Relaxed structures: I41/amd Sn(110) on Pm-3n Mo3Ge(110)

8 cells of Sn(110) on 3 of Mo3Ge(110), with [1-1-1] along [1-11]; the film is strained by +1.7% and −3.5% in the plane and +1.0% along its normal. The learned potential PET-MAD placed the film on the substrate, for up to three pairs of terminations. DFT then relaxed up to 6 Å on each side of the interface, with the rest of the substrate held and the rest of the film rigid, and the same atoms of each slab alone.

The interface (Ge24Mo72Sn48), relaxed in r2SCAN+rVV10:
144
Lattice="4.9318 6.9746 0 -9.8635 6.9746 0 0 0 38.4" pbc="T T F"
Ge -2.464 3.52 6.734
Ge 2.468 3.52 6.734
Ge -4.926 6.944 6.732
Ge 0.006 6.944 6.732
Ge -2.464 10.495 6.734
Ge -4.926 13.919 6.732
Mo -4.928 4.245 7.484
Mo 0.003 4.245 7.484
Mo -7.393 6.223 7.491
Mo -2.461 6.223 7.491
Mo 2.471 6.223 7.491
Mo -4.928 11.219 7.484
Mo -1.229 1.745 8.397
Mo -8.627 8.721 8.398
Mo -6.161 8.72 8.397
Mo -3.695 8.721 8.398
Mo -1.229 8.72 8.397
Mo 1.237 8.721 8.398
Mo -2.464 4.424 9.22
Mo 2.468 4.424 9.22
Mo -4.929 6.04 9.216
Mo 0.002 6.04 9.216
Mo -2.464 11.399 9.22
Mo -4.929 13.015 9.216
Ge -4.928 3.49 10.093
Ge 0.004 3.49 10.093
Ge -7.393 6.976 10.094
Ge -2.462 6.976 10.094
Ge 2.47 6.976 10.094
Ge -4.927 10.464 10.093
Mo 0.002 0.881 10.946
Mo -2.463 2.608 10.947
Mo -4.93 7.855 10.946
Mo 0.002 7.855 10.946
Mo -7.395 9.583 10.947
Mo -2.463 9.583 10.947
Mo -6.165 5.231 11.819
Mo -3.699 5.231 11.819
Mo -1.233 5.231 11.819
Mo 1.233 5.231 11.819
Mo 3.699 5.231 11.819
Mo -3.699 12.206 11.819
Mo 0 2.615 12.69
Mo -7.398 7.846 12.69
Mo -2.466 7.846 12.69
Mo 2.466 7.846 12.69
Mo -4.932 9.59 12.69
Mo 0 9.59 12.69
Ge 0 0 13.562
Ge -2.466 3.487 13.562
Ge 2.466 3.487 13.562
Ge -4.932 6.975 13.562
Ge 0 6.975 13.562
Ge -2.466 10.462 13.562
Mo -4.934 4.36 14.443
Mo 0.003 4.367 14.441
Mo -7.396 6.092 14.444
Mo -2.461 6.09 14.443
Mo 2.466 6.094 14.448
Mo -4.933 11.343 14.446
Mo -1.235 1.74 15.301
Mo -8.627 8.712 15.303
Mo -6.163 8.718 15.289
Mo -3.695 8.714 15.297
Mo -1.232 8.714 15.294
Mo 1.235 8.718 15.298
Mo -2.461 4.344 16.156
Mo 2.475 4.347 16.164
Mo -4.927 6.103 16.155
Mo -0.001 6.112 16.159
Mo -2.463 11.323 16.168
Mo -4.936 13.079 16.169
Ge 0.005 3.454 17.017
Ge -7.393 6.991 17.025
Ge -2.457 6.998 17.034
Ge 2.465 6.996 17.043
Ge -4.933 10.44 17.029
Ge -0.004 10.428 17.032
Mo -4.926 7.878 17.918
Mo -7.389 9.537 17.945
Mo -2.471 9.531 17.944
Mo 0.003 0.903 17.96
Mo -2.468 2.571 17.954
Mo 0.009 7.882 17.955
Mo -6.161 5.233 18.682
Mo -3.692 5.225 18.669
Mo -1.234 5.217 18.652
Mo 1.241 5.208 18.667
Mo -6.162 12.197 18.696
Mo -3.688 12.195 18.681
Mo -0.022 2.726 19.59
Mo -7.393 7.733 19.636
Mo -4.917 9.683 19.607
Mo 0.019 9.708 19.634
Mo -2.456 7.717 19.657
Mo 2.486 7.755 19.654
Sn 2.399 3.512 20.707
Sn -2.463 3.568 20.72
Sn -4.924 6.903 20.666
Sn 0.018 6.862 20.684
Sn -2.405 10.452 20.671
Sn -4.931 13.942 20.75
Sn -4.896 11.322 22.081
Sn -7.415 7.89 22.506
Sn -2.358 6.963 22.629
Sn 2.107 7.824 22.622
Sn 0.152 10.05 22.712
Sn -0.564 4.47 22.786
Sn -5.128 6.16 23.648
Sn 2.353 4.819 23.662
Sn -2.669 9.833 23.783
Sn -0.181 1.315 23.864
Sn -4.832 8.577 25.429
Sn -4.012 4.098 25.548
Sn -7.314 5.18 25.509
Sn -7.651 9.462 25.483
Sn -5.231 12.894 25.529
Sn -1.152 3.514 25.595
Sn 1.346 6.936 25.575
Sn -1.503 7.596 25.57
Sn -2.237 1.608 27.617
Sn 0.229 5.095 27.617
Sn -2.854 5.967 27.617
Sn -5.936 6.839 27.617
Sn -9.018 7.71 27.617
Sn -0.388 9.454 27.617
Sn -3.47 10.326 27.617
Sn -6.553 11.198 27.617
Sn 0.536 2.914 29.72
Sn -2.546 3.786 29.72
Sn -5.628 4.658 29.72
Sn 3.002 6.401 29.72
Sn -0.08 7.273 29.72
Sn -3.162 8.145 29.72
Sn -6.245 9.017 29.72
Sn -3.779 12.504 29.72
Sn -0.695 1.168 31.775
Sn 1.771 4.655 31.775
Sn -1.311 5.527 31.775
Sn -4.394 6.399 31.775
Sn -7.476 7.271 31.775
Sn 1.155 9.015 31.775
Sn -1.928 9.886 31.775
Sn -5.01 10.758 31.775

The strained slab of I41/amd Sn(110) alone (Sn48), relaxed in r2SCAN+rVV10:
48
Lattice="4.9318 6.9746 0 -9.8635 6.9746 0 0 0 24" pbc="T T F"
Sn 0.12 3.372 6.825
Sn -2.963 4.243 6.825
Sn -6.045 5.114 6.825
Sn 2.585 6.859 6.825
Sn -0.497 7.731 6.825
Sn -3.579 8.603 6.825
Sn -6.662 9.474 6.826
Sn -4.196 12.961 6.824
Sn -0.419 1.234 8.786
Sn 2.047 4.721 8.786
Sn -1.036 5.593 8.787
Sn -4.118 6.465 8.786
Sn -7.2 7.336 8.786
Sn 1.43 9.08 8.787
Sn -1.652 9.951 8.787
Sn -4.734 10.824 8.787
Sn 1.763 2.607 10.917
Sn -1.32 3.478 10.917
Sn -4.403 4.351 10.917
Sn 4.228 6.095 10.917
Sn 1.146 6.966 10.917
Sn -1.937 7.838 10.917
Sn -5.019 8.709 10.917
Sn -2.553 12.197 10.917
Sn 0.226 5.045 13.025
Sn -2.857 5.917 13.025
Sn -5.939 6.789 13.025
Sn -9.021 7.661 13.025
Sn 2.692 8.533 13.025
Sn -0.391 9.405 13.025
Sn -3.473 10.276 13.025
Sn -6.555 11.148 13.025
Sn 0.534 2.865 15.128
Sn -2.549 3.736 15.128
Sn -5.631 4.608 15.128
Sn 2.999 6.352 15.128
Sn -0.083 7.224 15.128
Sn -3.165 8.095 15.128
Sn -6.247 8.967 15.128
Sn -3.782 12.455 15.128
Sn -0.698 1.119 17.183
Sn 1.768 4.606 17.183
Sn -1.314 5.478 17.183
Sn -4.396 6.35 17.183
Sn -7.479 7.221 17.183
Sn 1.152 8.965 17.183
Sn -1.93 9.837 17.183
Sn -5.013 10.709 17.183

The interface (Ge24Mo72Sn48), relaxed in r2SCAN+rVV10:
144
Lattice="4.9318 6.9746 0 -9.8635 6.9746 0 0 0 40.32" pbc="T T F"
Ge -4.927 6.923 7.373
Ge 0.005 6.923 7.373
Ge -4.927 13.898 7.373
Mo -7.393 6.343 8.19
Mo -2.462 6.343 8.19
Mo 2.47 6.343 8.19
Mo -4.927 4.271 8.265
Mo 0.005 4.271 8.265
Mo -4.927 11.246 8.265
Mo -1.205 1.714 9.102
Mo 1.21 1.716 9.105
Mo -6.137 8.689 9.102
Mo -3.722 8.69 9.105
Mo -1.205 8.689 9.102
Mo 1.21 8.69 9.105
Mo -2.466 4.378 9.714
Mo 2.465 4.378 9.714
Mo -2.466 11.352 9.714
Mo -4.932 6.028 9.872
Mo 0 6.028 9.872
Mo -4.932 13.003 9.872
Ge 0.001 3.48 10.778
Ge -7.395 6.945 10.772
Ge -2.463 6.945 10.772
Ge 2.468 6.945 10.772
Ge -4.931 10.455 10.778
Ge 0.001 10.455 10.778
Mo 0.001 0.874 11.611
Mo -2.466 2.63 11.571
Mo -4.931 7.849 11.611
Mo 0.001 7.849 11.611
Mo -7.397 9.604 11.571
Mo -2.466 9.604 11.571
Mo -6.172 5.219 12.468
Mo -3.697 5.219 12.467
Mo -1.24 5.219 12.468
Mo 1.235 5.219 12.467
Mo 3.692 5.219 12.468
Mo -3.697 12.194 12.467
Mo 0 2.615 13.334
Mo -7.398 7.846 13.334
Mo -2.466 7.846 13.334
Mo 2.466 7.846 13.334
Mo -4.932 9.59 13.334
Mo 0 9.59 13.334
Ge 0 0 14.205
Ge -2.466 3.487 14.205
Ge 2.466 3.487 14.205
Ge -4.932 6.975 14.205
Ge 0 6.975 14.205
Ge -2.466 10.462 14.205
Mo -4.932 4.359 15.077
Mo 0 4.359 15.077
Mo -7.398 6.103 15.077
Mo -2.466 6.103 15.077
Mo 2.466 6.103 15.077
Mo -4.932 11.334 15.077
Mo -1.235 1.735 15.932
Mo 1.233 1.748 15.936
Mo -6.163 8.718 15.933
Mo -3.704 8.72 15.942
Mo -1.235 8.72 15.935
Mo 1.232 8.713 15.934
Mo -2.467 4.346 16.794
Mo 2.47 4.365 16.802
Mo -4.928 6.113 16.798
Mo -0.001 6.112 16.805
Mo -2.465 11.329 16.799
Mo -4.939 13.074 16.807
Ge -0.005 3.457 17.654
Ge -7.406 6.994 17.664
Ge -2.459 7.001 17.678
Ge 2.462 6.987 17.687
Ge -4.928 10.442 17.69
Ge 0.002 10.421 17.675
Mo -7.382 9.53 18.526
Mo -0.012 0.926 18.595
Mo -2.488 2.537 18.553
Mo -4.929 7.872 18.585
Mo 0.007 7.904 18.613
Mo -2.462 9.535 18.56
Mo -6.162 5.23 19.296
Mo -3.714 5.211 19.318
Mo -1.236 5.216 19.289
Mo 1.228 5.222 19.331
Mo -3.706 12.225 19.335
Mo -6.153 12.219 19.364
Mo -0.015 2.764 20.253
Mo -2.52 7.734 20.316
Mo -7.365 7.761 20.291
Mo -4.923 9.706 20.307
Mo 2.443 7.731 20.354
Mo 0.05 9.717 20.386
Ge -2.406 3.593 20.97
Ge -7.413 10.379 20.973
Ge -2.416 10.477 20.968
Sn -4.948 6.795 21.344
Sn -0.15 6.856 21.338
Sn 0.027 0.098 21.393
Sn 2.19 5.587 22.619
Sn -4.474 11.366 22.612
Sn 1.873 8.837 22.938
Sn -7.077 8.279 23.065
Sn -0.849 10.194 23.233
Sn -2.662 7.865 23.29
Sn -4.548 5.668 24.163
Sn 0.9 3.256 24.488
Sn -1.967 4.078 24.635
Sn -7.727 5.837 24.752
Sn 4.105 6.928 24.775
Sn -4.904 9.332 24.833
Sn -0.078 7.317 24.891
Sn 0.147 9.747 26.649
Sn -5.915 11.522 26.637
Sn 1.049 5.256 26.718
Sn -5.27 7.089 26.691
Sn -8.44 8.12 26.715
Sn -2.715 10.596 26.715
Sn -1.693 1.982 26.777
Sn -2.285 6.312 26.795
Sn -0.326 3.637 28.808
Sn -3.408 4.509 28.808
Sn -6.491 5.381 28.808
Sn 2.14 7.124 28.808
Sn -0.942 7.996 28.808
Sn -4.025 8.868 28.808
Sn -7.107 9.74 28.808
Sn -4.641 13.227 28.808
Sn -0.018 1.456 30.911
Sn -3.1 2.328 30.911
Sn 2.448 4.944 30.911
Sn -0.635 5.815 30.911
Sn -3.717 6.687 30.911
Sn -6.799 7.559 30.911
Sn -1.251 10.174 30.911
Sn -4.333 11.046 30.911
Sn 1.216 3.198 32.966
Sn -1.866 4.069 32.966
Sn -4.948 4.941 32.966
Sn -8.031 5.813 32.966
Sn 3.682 6.685 32.966
Sn 0.6 7.557 32.966
Sn -2.482 8.429 32.966
Sn -5.565 9.3 32.966
